ZrMo6P4 (P-6m2)

ZrMo6P4 was modelled from ZrCr6P4 (P-6m2; itself a constructed crystal) by replacing Cr by Mo.

Method
The geometry is from PBEsol (GPAW, 550 eV cutoff) under symmetry constraints. Values from the machine-learned potential SevenNet-l3i5 and r2SCAN (VASP) follow a separate relaxation.

Computing times, on virtual CPUs of a shared Intel Xeon server
Method | k-points | One run
PBEsol (GPAW) | 5×5×9 | 1.7 min on 4 CPUs
r2SCAN (VASP) | 5×5×9 | not given
v2-sregTM (VASP) | 5×5×9 | not given
SevenNet-l3i5 | n/a | under 1 s on 1 CPU
PBEsol+DMFT (w2dynamics) | 10×6×6 | not given
One run is the wall time to compute the 11-atom cell from scratch, at fixed geometry with those k-points, plus any analysis of its bands, orbitals and charges, which differs between methods. DMFT's k-points and times are for primitive cells, which can have fewer atoms, and one run covers its bands and all the iterations of its loop.

The formation energy's elemental references include orthorhombic P. The density of states is a broadened average over interpolated bands, and can be 20% or more from the value at the Fermi level itself.

Properties
Property | PBEsol | SevenNet-l3i5 | r2SCAN
Formation energy (eV/atom) | −0.676 | −0.699 | −0.610
Volume per atom (Å³) | 14.55 | 15.13 | 14.83
Bulk modulus (GPa) | n/a | 218 | n/a
Density of states within 0.4 eV of E_F (states/eV per atom) | 0.70 | n/a | 0.65

It has no band gap in PBEsol, and the states at the Fermi level are mainly Mo d. Dynamical mean-field theory (PBEsol+DMFT in w2dynamics; U = 3.2 eV and J = 0.53 eV on Mo d; a static U of 2 eV on P p) describes the paramagnet at 600 K. Such results depend on U and J, and some true Mott insulators stay metals. The paramagnet is a Fermi liquid. It has a mass enhancement of 1.1 and no large unscreened d moment.

Stability
At 0 K, SevenNet-l3i5 finds no imaginary vibration in a supercell of 44 atoms.

Structure
The crystal is hexagonal (P-6m2). Its primitive cell in JSON:
{"lattice_angstrom": [[7.553, 0.0, 0.0], [-3.7765, 6.5411, 0.0], [0.0, 0.0, 3.2398]], "species": ["P", "P", "P", "P", "Mo", "Mo", "Mo", "Mo", "Mo", "Mo", "Zr"], "fractional": [[0.3333, 0.6667, 0.0], [0.8226, 0.1774, 0.5], [0.3548, 0.1774, 0.5], [0.8226, 0.6452, 0.5], [0.5404, 0.4596, 0.0], [0.9191, 0.4596, 0.0], [0.5404, 0.0809, 0.0], [0.197, 0.803, 0.5], [0.6061, 0.803, 0.5], [0.197, 0.3939, 0.5], [0.0, 0.0, 0.0]]}